Relaxed crystal structures

YUSe5 (P42mc), relaxed in r2SCAN:
{"group": "P4_2mc", "cell": {"a": 5.466, "c": 10.77}, "sites": [["U", "2a", 0, 0, 0.102], ["Y", "2b", 0.5, 0.5, 0.9048], ["Se", "2c", 0, 0.5, 0.0124], ["Se", "4d", 0.2565, 0, 0.8543], ["Se", "4e", 0.2405, 0.5, 0.6499]]}

UPuSe5 (P42mc), relaxed in r2SCAN:
{"group": "P4_2mc", "cell": {"a": 5.49, "c": 10.796}, "sites": [["U", "2a", 0, 0, 0.103], ["Pu", "2b", 0.5, 0.5, 0.8967], ["Se", "2c", 0, 0.5, 0.0098], ["Se", "4d", 0.2548, 0, 0.8545], ["Se", "4e", 0.2413, 0.5, 0.6462]]}

TlU2Se6 (Immm), relaxed in r2SCAN:
{"group": "Immm", "cell": {"a": 4.101, "b": 5.514, "c": 22.109}, "sites": [["Tl", "2a", 0, 0, 0], ["U", "4j", 0, 0.5, 0.179], ["Se", "8l", 0.5, 0.2557, 0.105], ["Se", "4i", 0, 0, 0.2287]]}

InU2Se6 (Immm), relaxed in r2SCAN:
{"group": "Immm", "cell": {"a": 4.089, "b": 5.511, "c": 21.914}, "sites": [["In", "2a", 0, 0, 0], ["U", "4j", 0, 0.5, 0.1784], ["Se", "8l", 0.5, 0.2555, 0.1032], ["Se", "4i", 0, 0, 0.2283]]}

LaUSe5 (Pmmn), relaxed in r2SCAN:
{"group": "Pmmn", "origin": 1, "cell": {"a": 5.492, "b": 5.55, "c": 11.18}, "sites": [["U", "2b", 0, 0.5, 0.8519], ["La", "2b", 0, 0.5, 0.3492], ["Se", "2a", 0, 0, 0.7712], ["Se", "4e", 0, 0.2367, 0.0969], ["Se", "4f", 0.2488, 0, 0.3877]]}

UNpSe5 (P42mc), relaxed in PBE:
{"group": "P4_2mc", "cell": {"a": 5.491, "c": 10.679}, "sites": [["U", "2a", 0, 0, 0.1035], ["Np", "2b", 0.5, 0.5, 0.9015], ["Se", "2c", 0, 0.5, 0.0136], ["Se", "4d", 0.2535, 0, 0.8571], ["Se", "4e", 0.2417, 0.5, 0.6486]]}
